Relaxed structures from a DFT study of F on O's site in a stack of orthorhombic Hf0.5Zr0.5O2 between TiN(111) electrodes

They can include metastable forms and reference structures, such as a clean host or a free molecule. Learned potentials proposed many of the starting structures, and made any amorphous part.

A periodic cell (FHf36N60O143Ti80Zr36, net moment 2 μB), relaxed in r2SCAN:
356
Lattice="15.1531 0 0 0 10.5307 0 -2.4378 1.1262 24.9902" pbc="T T T"
Ti 11.716 0.097 0.004
Ti 8.707 0.17 0.013
Ti 1.014 2.705 0.028
Ti 10.129 2.794 0.012
Ti 4.039 2.862 0.016
Ti 1.059 8.036 0.046
Ti 10.173 8.114 0.013
Ti 4.065 8.167 0.006
Ti 2.614 0.18 0.082
Ti 2.653 5.484 0.13
N 11.684 3.688 1.046
N 10.152 6.323 1.024
N 1.06 1.026 1.139
N 10.201 1.046 1.093
N 4.104 1.096 1.122
N 7.131 1.099 1.055
N 13.207 1.072 1.094
N 2.529 3.68 1.119
N 5.595 3.734 1.081
N 8.647 3.705 1.067
N 14.702 3.691 1.09
N 1.044 6.306 1.132
N 13.172 6.328 1.085
N 4.112 6.374 1.132
N 7.122 6.364 1.071
N 11.687 8.94 1.106
N 14.701 8.942 1.124
N 5.61 8.998 1.105
N 8.637 8.96 1.083
N 2.557 8.953 1.151
Ti 8.641 7.21 2.242
Ti 8.642 1.946 2.273
Ti 11.691 1.949 2.27
Ti 14.692 1.939 2.331
Ti 2.586 1.958 2.345
Ti 5.607 1.974 2.271
Ti 1.051 4.569 2.3
Ti 4.098 4.582 2.331
Ti 7.131 4.575 2.261
Ti 10.161 4.593 2.26
Ti 13.191 4.551 2.254
Ti 5.605 7.237 2.268
Ti 11.691 7.211 2.264
Ti 14.692 7.189 2.338
Ti 1.058 9.834 2.329
Ti 4.106 9.849 2.325
Ti 7.132 9.848 2.269
Ti 10.166 9.85 2.311
Ti 13.196 9.815 2.307
Ti 2.58 7.223 2.35
N 5.619 0.214 3.518
N 8.661 0.196 3.51
N 11.689 0.186 3.536
N 7.14 2.829 3.502
N 10.176 2.822 3.511
N 13.191 2.821 3.541
N 11.679 5.447 3.512
N 5.618 5.47 3.515
N 8.66 5.457 3.493
N 7.144 8.094 3.508
N 10.172 8.079 3.517
N 2.576 0.187 3.569
N 14.701 0.189 3.568
N 1.056 2.819 3.57
N 4.092 2.822 3.556
N 2.571 5.446 3.57
N 14.696 5.447 3.557
N 1.055 8.081 3.576
N 4.097 8.088 3.556
N 13.187 8.08 3.552
Ti 7.155 1.044 4.72
Ti 8.669 3.704 4.716
Ti 7.141 6.324 4.709
Ti 10.166 6.35 4.747
Ti 8.659 8.968 4.73
Ti 13.17 1.042 4.807
Ti 1.07 1.056 4.84
Ti 4.091 1.063 4.789
Ti 10.175 1.082 4.76
Ti -0.452 3.706 4.785
Ti 2.592 3.707 4.819
Ti 5.608 3.691 4.756
Ti 11.678 3.702 4.778
Ti 1.083 6.323 4.836
Ti 4.094 6.318 4.8
Ti 13.161 6.306 4.789
Ti -0.452 8.97 4.8
Ti 2.595 8.966 4.817
Ti 5.631 8.969 4.76
Ti 11.672 8.963 4.798
N 8.668 1.933 5.931
N 5.666 1.956 5.937
N 7.153 4.587 5.874
N 10.172 4.552 5.937
N 5.638 7.22 5.934
N 8.66 7.192 5.932
N 10.161 9.824 5.943
N 7.147 9.88 5.912
N -0.468 1.937 6.008
N 2.604 1.914 6.01
N 11.687 1.969 5.97
N 1.068 4.579 6.004
N 4.123 4.553 5.997
N 13.149 4.607 6.003
N -0.474 7.202 5.997
N 2.596 7.182 5.996
N 11.677 7.229 5.971
N 1.058 9.844 6.011
N 4.128 9.828 5.96
N 13.14 9.871 6.012
Ti 7.201 2.875 7.017
Ti 5.696 5.443 7.01
Ti 8.65 5.403 7.05
Ti 7.168 8.127 6.993
Ti 5.616 10.754 7.027
Ti 1.068 2.828 7.145
Ti 4.185 2.802 7.146
Ti 10.185 2.775 7.117
Ti 13.222 2.882 7.103
Ti -0.495 5.438 7.12
Ti 11.6 5.511 7.09
Ti 1.056 8.092 7.147
Ti 4.166 8.105 7.11
Ti 10.177 8.052 7.113
Ti 13.209 8.145 7.1
Ti -0.522 10.702 7.138
Ti 8.661 10.7 7.053
Ti 11.585 10.788 7.11
Ti 2.619 5.396 7.163
Ti 2.648 10.643 7.167
O 5.793 9.029 8.127
O 5.821 3.698 8.185
O 7.131 6.369 8.162
O 1.191 1.122 8.354
O -0.579 3.534 8.447
O 8.689 3.63 8.44
O 1.134 6.409 8.369
O -0.601 8.787 8.445
O 4.217 0.937 8.486
O 9.909 1.028 8.493
O 9.927 6.278 8.474
O 8.687 8.832 8.467
Zr 2.671 2.27 9.55
Zr 10.464 4.481 9.574
Zr 0.737 4.727 9.579
Zr 2.614 7.551 9.572
Zr 10.462 9.761 9.57
Zr 0.71 9.988 9.578
Zr 8.099 1.848 9.724
Zr 13.125 1.72 9.824
Zr 13.102 7.02 9.826
Zr 8.113 7.102 9.769
Zr 4.831 9.65 9.794
Zr 4.928 4.42 9.851
O 6.673 0.589 10.612
O 6.648 3.169 10.719
O 11.744 3.197 10.698
O 6.669 5.833 10.702
O 6.615 8.435 10.697
O 11.718 8.464 10.709
O 11.718 0.558 10.816
O 11.714 5.825 10.811
O 1.789 0.719 11.002
O 1.376 3.275 10.98
O -0.806 5.551 11.033
O 1.776 5.979 11.03
O 1.317 8.557 11.023
O 9.21 3.117 11.118
O 9.186 5.766 11.08
O -0.803 10.802 11.074
O 9.185 11.027 11.085
O 4.012 2.896 11.165
O 9.178 8.365 11.179
O 3.957 8.152 11.251
O -1.11 2.788 11.45
O 14.001 8.037 11.486
O 4.394 10.697 11.6
O 4.401 5.422 11.652
Hf 7.749 9.739 11.929
Hf 5.548 1.794 12.003
Hf 10.585 1.837 12.044
Hf 12.921 4.405 12.033
Hf 7.765 4.466 11.96
Hf 5.528 7.076 12.019
Hf 10.594 7.1 12.065
Hf 12.908 9.675 12.053
Hf 0.494 1.784 12.205
Hf 2.717 4.439 12.17
Hf 0.48 7.055 12.22
Hf 2.715 9.698 12.158
O 6.915 0.659 13.234
O 11.919 0.613 13.314
O 6.484 3.29 13.257
O 11.539 3.256 13.282
O 6.919 5.926 13.265
O 11.926 5.876 13.31
O 11.53 8.521 13.297
O 6.478 8.563 13.251
O 1.455 3.157 13.469
O 1.791 5.79 13.496
O 1.449 8.422 13.492
O 1.789 11.061 13.487
O 8.882 3.986 13.742
O 9.551 1.352 13.792
O 9.554 6.611 13.801
O 8.864 9.261 13.753
O -0.583 1.266 13.924
O 4.562 1.398 13.911
O 3.799 3.947 13.934
O -1.23 3.963 13.858
O -0.584 6.529 13.937
O 4.567 6.671 13.942
O -1.238 9.233 13.877
O 3.794 9.224 13.945
Zr 7.865 2.232 14.557
Zr 12.918 2.195 14.614
Zr 10.54 4.826 14.595
Zr 5.487 4.858 14.559
Zr 7.86 7.502 14.553
Zr 12.92 7.466 14.624
Zr 5.481 10.121 14.555
Zr 10.524 10.095 14.594
Zr 2.866 2.159 14.723
Zr 2.862 7.429 14.732
Zr 0.423 4.776 14.758
Zr 0.426 10.046 14.755
O 6.904 0.832 15.843
O 6.521 3.477 15.844
O 6.514 8.739 15.843
O 11.92 0.835 15.902
O 11.564 3.468 15.87
O 6.912 6.093 15.855
O 11.923 6.1 15.902
O 11.556 8.735 15.878
O 1.806 0.842 16.006
O 1.474 3.465 16.028
O 1.808 6.107 16.01
O 1.469 8.736 16.039
O 8.921 2.807 16.329
O 8.916 8.069 16.331
O -1.182 2.788 16.395
O 4.493 5.413 16.372
O 9.543 5.417 16.38
O -1.187 8.053 16.405
O 4.49 10.683 16.369
O 9.53 10.692 16.373
O 3.871 2.789 16.452
O -0.576 5.419 16.496
O 3.864 8.057 16.463
O -0.581 10.685 16.497
Hf 5.555 1.881 17.103
Hf 10.554 1.885 17.134
Hf 7.872 4.509 17.121
Hf 5.55 7.143 17.098
Hf 10.555 7.156 17.13
Hf 7.864 9.779 17.116
Hf 2.857 4.52 17.214
Hf 12.909 4.494 17.17
Hf 2.854 9.79 17.215
Hf 12.901 9.761 17.177
Hf 0.462 1.876 17.255
Hf 0.465 7.148 17.258
O 6.561 3.218 18.406
O 11.563 3.235 18.422
O 6.889 5.864 18.428
O 6.541 8.492 18.415
O 11.564 8.49 18.431
O 6.883 11.131 18.429
O 1.813 5.811 18.512
O 11.915 5.866 18.472
O 1.806 11.073 18.512
O 11.9 11.129 18.468
O 1.504 3.167 18.574
O 1.494 8.442 18.592
O 4.502 1.342 18.797
O 4.506 6.607 18.79
O 9.527 1.372 18.877
O -1.201 3.937 18.902
O 3.886 3.952 18.923
O 8.899 3.982 18.902
O 9.529 6.62 18.869
O -1.213 9.218 18.921
O 3.878 9.222 18.928
O 8.893 9.25 18.869
O -0.565 1.313 19
O -0.571 6.592 18.986
Zr 7.898 2.216 19.741
Zr 12.917 2.203 19.712
Zr 5.517 4.85 19.674
Zr 10.528 4.86 19.693
Zr 7.895 7.471 19.7
Zr 12.914 7.473 19.726
Zr 5.5 10.133 19.676
Zr 10.506 10.125 19.719
Zr 2.932 2.153 19.771
Zr 0.45 4.788 19.761
Zr 2.953 7.418 19.767
Zr 0.446 10.053 19.775
O 6.511 3.544 21.015
O 11.514 3.523 21.019
O 1.794 6.196 21.044
O 11.509 8.795 21.036
O 1.781 11.445 21.03
O 4.283 5.741 21.125
O 6.844 6.15 21.098
O 6.481 8.782 21.065
O 4.257 11.005 21.132
O 6.794 11.425 21.083
O 11.959 11.414 21.119
O 1.478 3.557 21.228
O 11.96 6.146 21.16
O 1.449 8.817 21.248
O 8.985 8.211 21.323
O -1.191 2.892 21.4
O 8.937 2.948 21.445
O 3.932 3.074 21.434
O -0.606 5.474 21.401
O 9.486 5.627 21.368
O -1.189 8.198 21.4
O 3.91 8.318 21.442
O 9.45 10.91 21.353
O -0.616 10.752 21.491
Hf 7.942 9.791 22.129
Hf 0.378 1.9 22.189
Hf 5.395 1.973 22.199
Hf 12.902 4.542 22.223
Hf 7.97 4.632 22.172
Hf 2.898 4.73 22.236
Hf 0.369 7.176 22.177
Hf 5.411 7.21 22.215
Hf 12.899 9.84 22.225
Hf 2.896 9.952 22.233
Hf 10.543 2.01 22.285
Hf 10.521 7.245 22.276
O 12.157 2.949 23.575
O 4.56 5.699 23.62
O 1.58 5.776 23.64
F -1.239 6.193 23.579
O 12.208 8.329 23.624
O 1.603 11.033 23.636
O 4.686 11.089 23.649
O 6.288 3.048 23.689
O 10.872 10.961 23.669
O 0.159 3.064 23.838
O 7.709 11.004 23.762
O 0.185 8.313 23.854
Ti 10.797 3.939 24.908
Ti 4.688 4.026 24.934
Ti 6.144 6.591 24.933
Ti 9.215 6.552 24.919
Ti 12.199 6.635 24.942
Ti 10.77 9.239 24.925
Ti 4.644 9.296 24.936
Ti 3.164 1.314 24.985
Ti 12.256 1.299 24.968
Ti 3.185 6.605 24.97

A periodic cell (FHf36N60O143Ti80Zr36, net moment 1.5 μB), relaxed in r2SCAN:
356
Lattice="15.1531 0 0 0 10.5307 0 -2.4378 1.1262 24.9902" pbc="T T T"
Ti 5.607 0.178 0.002
Ti 8.699 0.161 0.021
Ti 1.044 2.765 0.022
Ti 4.048 2.847 0.021
Ti 10.096 2.776 0.028
Ti 1.067 8.021 0.041
Ti 4.058 8.114 0.016
Ti 10.185 8.118 0.013
Ti 2.629 0.177 0.087
Ti 2.628 5.442 0.083
N 11.681 3.687 1.029
N 10.156 6.321 1.025
N 1.084 1.032 1.142
N 10.211 1.034 1.091
N 4.111 1.087 1.133
N 7.13 1.092 1.069
N 13.224 1.073 1.093
N 2.558 3.681 1.138
N 5.6 3.731 1.086
N 8.639 3.707 1.076
N 14.693 3.68 1.093
N 1.063 6.294 1.131
N 4.1 6.348 1.135
N 13.192 6.318 1.075
N 7.126 6.359 1.079
N 8.646 8.95 1.087
N 11.701 8.934 1.099
N 14.717 8.942 1.124
N 5.611 8.991 1.109
N 2.567 8.946 1.152
Ti 8.646 7.206 2.246
Ti 8.64 1.943 2.28
Ti 11.704 1.949 2.263
Ti 14.719 1.928 2.323
Ti 2.58 1.952 2.338
Ti 5.609 1.962 2.281
Ti 13.192 4.545 2.251
Ti 1.067 4.569 2.309
Ti 4.101 4.58 2.334
Ti 7.137 4.569 2.27
Ti 10.165 4.582 2.258
Ti 5.612 7.23 2.271
Ti 11.7 7.206 2.264
Ti 14.701 7.176 2.328
Ti 1.071 9.833 2.338
Ti 4.117 9.845 2.329
Ti 7.144 9.838 2.277
Ti 10.178 9.847 2.31
Ti 13.201 9.808 2.3
Ti 2.58 7.211 2.35
N 5.624 0.206 3.523
N 8.669 0.189 3.511
N 11.699 0.18 3.531
N 7.143 2.824 3.508
N 10.183 2.816 3.51
N 13.198 2.815 3.535
N 11.687 5.441 3.51
N 5.619 5.464 3.521
N 8.665 5.452 3.496
N 7.148 8.087 3.511
N 10.18 8.074 3.515
N 13.196 8.074 3.547
N 2.583 0.178 3.576
N 14.71 0.185 3.567
N 1.065 2.813 3.573
N 4.097 2.818 3.561
N 2.576 5.439 3.576
N 14.702 5.441 3.554
N 1.062 8.073 3.577
N 4.099 8.076 3.558
Ti 7.161 1.036 4.722
Ti 8.676 3.701 4.718
Ti 7.143 6.317 4.711
Ti 10.176 6.345 4.744
Ti 8.668 8.963 4.73
Ti 1.08 1.048 4.847
Ti 13.178 1.038 4.799
Ti 4.096 1.056 4.795
Ti 10.183 1.075 4.755
Ti -0.449 3.7 4.778
Ti 2.6 3.699 4.829
Ti 5.619 3.683 4.764
Ti 11.682 3.697 4.777
Ti 1.09 6.317 4.838
Ti 4.098 6.311 4.807
Ti 13.172 6.301 4.787
Ti -0.445 8.964 4.797
Ti 2.602 8.958 4.825
Ti 5.633 8.96 4.761
Ti 11.679 8.955 4.797
N 5.671 1.949 5.941
N 8.675 1.926 5.93
N 10.178 4.546 5.935
N 7.162 4.582 5.878
N 5.643 7.212 5.939
N 8.667 7.186 5.931
N 10.168 9.82 5.939
N 7.153 9.873 5.912
N -0.462 1.93 6.006
N 2.61 1.906 6.016
N 11.693 1.963 5.965
N 4.129 4.545 6.001
N 1.073 4.573 6.006
N 13.155 4.6 5.998
N -0.468 7.195 5.996
N 2.6 7.174 6.002
N 11.684 7.223 5.967
N 1.063 9.835 6.013
N 4.133 9.82 5.964
N 13.146 9.867 6.008
Ti 7.206 2.868 7.017
Ti 5.702 5.433 7.014
Ti 8.658 5.397 7.046
Ti 7.174 8.123 6.993
Ti 5.622 10.745 7.029
Ti 1.07 2.821 7.146
Ti 4.19 2.794 7.148
Ti 10.192 2.768 7.115
Ti 13.227 2.877 7.098
Ti -0.49 5.429 7.119
Ti 11.606 5.506 7.083
Ti 10.185 8.047 7.114
Ti 1.057 8.084 7.149
Ti 4.172 8.098 7.116
Ti 13.212 8.139 7.096
Ti -0.519 10.695 7.14
Ti 8.669 10.691 7.054
Ti 11.591 10.783 7.105
Ti 2.626 5.386 7.177
Ti 2.653 10.633 7.172
O 5.8 9.022 8.133
O 5.828 3.685 8.192
O 7.14 6.362 8.162
O 1.193 1.117 8.357
O -0.577 3.526 8.448
O 8.693 3.628 8.435
O 1.131 6.404 8.374
O 4.223 0.936 8.489
O 9.918 1.025 8.491
O 9.936 6.274 8.468
O -0.603 8.778 8.45
O 8.687 8.83 8.46
Zr 2.675 2.263 9.55
Zr 10.463 4.48 9.572
Zr 0.736 4.723 9.584
Zr 2.614 7.545 9.574
Zr 10.459 9.76 9.57
Zr 0.708 9.986 9.581
Zr 8.097 1.849 9.723
Zr 13.131 1.724 9.82
Zr 4.936 4.427 9.849
Zr 13.11 7.033 9.824
Zr 8.109 7.105 9.771
Zr 4.833 9.65 9.795
O 6.67 0.592 10.61
O 6.652 3.171 10.723
O 11.751 3.202 10.687
O 6.665 5.837 10.702
O 6.617 8.436 10.701
O 11.726 8.472 10.706
O 11.72 0.563 10.81
O 11.717 5.831 10.798
O 1.787 0.719 11.005
O 1.388 3.276 10.983
O -0.804 5.56 11.027
O 1.775 5.977 11.036
O 1.322 8.557 11.027
O 9.183 0.5 11.079
O 9.215 3.122 11.107
O 9.185 5.769 11.072
O -0.802 10.807 11.073
O 4.017 2.903 11.155
O 3.959 8.156 11.249
O 9.185 8.374 11.164
O -1.1 2.796 11.439
O 14.007 8.044 11.488
O 4.396 5.425 11.649
O 4.391 10.7 11.599
Hf 7.75 9.741 11.931
Hf 5.546 1.796 12.004
Hf 10.585 1.841 12.037
Hf 12.923 4.41 12.025
Hf 7.766 4.468 11.961
Hf 5.524 7.077 12.024
Hf 10.597 7.106 12.056
Hf 12.91 9.681 12.053
Hf 0.496 1.787 12.208
Hf 2.718 4.441 12.18
Hf 0.483 7.057 12.225
Hf 2.715 9.699 12.164
O 6.911 0.658 13.233
O 11.916 0.616 13.309
O 6.483 3.291 13.258
O 11.542 3.259 13.265
O 6.915 5.924 13.269
O 11.927 5.882 13.297
O 11.531 8.524 13.292
O 6.477 8.564 13.255
O 1.457 3.156 13.476
O 1.79 5.789 13.506
O 1.45 8.422 13.498
O 1.789 11.061 13.493
O 8.883 3.985 13.726
O 8.864 9.263 13.736
O 9.548 1.356 13.782
O -1.227 3.967 13.849
O 9.548 6.616 13.781
O -0.585 1.266 13.917
O 4.558 1.401 13.909
O 3.802 3.947 13.934
O -0.584 6.531 13.936
O 4.56 6.672 13.938
O -1.236 9.237 13.876
O 3.795 9.224 13.944
Zr 7.861 2.234 14.556
Zr 12.916 2.199 14.605
Zr 10.537 4.832 14.578
Zr 5.484 4.862 14.565
Zr 7.859 7.505 14.553
Zr 12.925 7.473 14.619
Zr 5.479 10.124 14.56
Zr 10.519 10.098 14.587
Zr 2.867 2.16 14.734
Zr 2.862 7.431 14.742
Zr 0.419 4.778 14.767
Zr 0.425 10.05 14.762
O 6.896 0.84 15.844
O 6.52 3.485 15.847
O 11.563 3.473 15.84
O 11.917 0.841 15.895
O 6.906 6.106 15.863
O 11.924 6.103 15.886
O 6.512 8.745 15.851
O 11.561 8.746 15.87
O 1.799 0.849 16.013
O 1.476 3.475 16.037
O 1.804 6.117 16.025
O 1.465 8.74 16.048
O 8.917 2.817 16.313
O 9.536 5.426 16.346
O 8.924 8.085 16.304
O -1.179 2.797 16.38
O 4.483 5.421 16.367
O -1.19 8.057 16.409
O 4.478 10.692 16.364
O 9.518 10.696 16.354
O 3.868 2.798 16.457
O -0.58 5.431 16.496
O 3.867 8.066 16.462
O -0.587 10.693 16.496
Hf 5.549 1.884 17.107
Hf 10.546 1.89 17.114
Hf 7.872 4.523 17.118
Hf 5.547 7.148 17.115
Hf 10.56 7.169 17.104
Hf 7.863 9.777 17.122
Hf 2.852 4.532 17.227
Hf 12.899 4.499 17.151
Hf 2.85 9.792 17.222
Hf 12.897 9.768 17.178
Hf 0.456 1.884 17.263
Hf 0.456 7.15 17.275
O 6.551 3.218 18.413
O 11.564 3.239 18.369
O 6.873 5.851 18.443
O 6.553 8.471 18.433
O 11.56 8.496 18.428
O 6.866 11.118 18.428
O 1.785 5.798 18.53
O 11.911 5.874 18.458
O 1.806 11.073 18.521
O 11.89 11.134 18.465
O 1.491 3.171 18.592
O 1.489 8.44 18.602
O 4.492 1.336 18.796
O 9.511 1.37 18.848
O 4.477 6.596 18.784
O 9.51 6.628 18.794
O -1.205 3.949 18.883
O 3.881 3.95 18.928
O 8.907 3.983 18.871
O -1.213 9.219 18.92
O 3.879 9.214 18.925
O 8.896 9.252 18.863
O -0.565 1.312 18.998
O -0.581 6.593 19.017
Zr 7.894 2.219 19.727
Zr 12.898 2.215 19.689
Zr 5.505 4.854 19.693
Zr 10.524 4.877 19.665
Zr 7.924 7.447 19.727
Zr 12.908 7.495 19.73
Zr 5.491 10.124 19.683
Zr 10.489 10.146 19.723
Zr 2.93 2.154 19.773
Zr 0.423 4.783 19.788
Zr 2.94 7.413 19.787
Zr 0.44 10.061 19.786
O 11.556 3.499 20.907
O 6.508 3.565 21.041
O 11.507 8.821 21.039
O 1.767 11.465 21.04
O 4.249 5.773 21.122
O 11.908 6.147 21.147
O 1.757 6.2 21.057
O 6.812 6.159 21.116
O 6.476 8.796 21.082
O 4.241 11.019 21.133
O 6.779 11.438 21.079
O 11.951 11.441 21.117
O 1.468 3.577 21.244
O 9.397 5.768 21.232
O 8.999 8.293 21.308
O 1.445 8.839 21.258
O -1.169 2.934 21.363
O 8.919 2.951 21.383
O 3.928 3.093 21.43
O -1.212 8.216 21.412
O 3.908 8.337 21.438
O 9.443 10.961 21.35
O -0.666 5.505 21.478
O -0.633 10.77 21.498
Hf 7.931 9.84 22.118
Hf 0.359 1.924 22.18
Hf 5.384 1.987 22.198
Hf 8.013 4.649 22.151
Hf 12.866 4.559 22.211
Hf 2.889 4.745 22.243
Hf 0.327 7.174 22.197
Hf 5.397 7.23 22.223
Hf 12.876 9.88 22.244
Hf 2.882 9.963 22.239
Hf 10.554 2.068 22.283
Hf 10.51 7.299 22.251
F 10.371 4.199 22.902
O 12.331 2.957 23.617
O 4.578 5.699 23.624
O 12.241 8.334 23.627
O 10.935 10.956 23.638
O 6.237 3.03 23.722
O 1.613 5.757 23.662
O 1.616 11.033 23.655
O 4.69 11.09 23.653
O 7.706 11.006 23.771
O 0.179 3.044 23.852
O 0.182 8.328 23.854
Ti 10.794 3.914 24.89
Ti 4.692 4.022 24.939
Ti 6.134 6.592 24.945
Ti 9.218 6.56 24.928
Ti 12.266 6.618 24.935
Ti 10.801 9.223 24.925
Ti 4.64 9.291 24.94
Ti 9.313 1.221 24.976
Ti 12.299 1.307 24.967
Ti 3.183 6.604 24.97
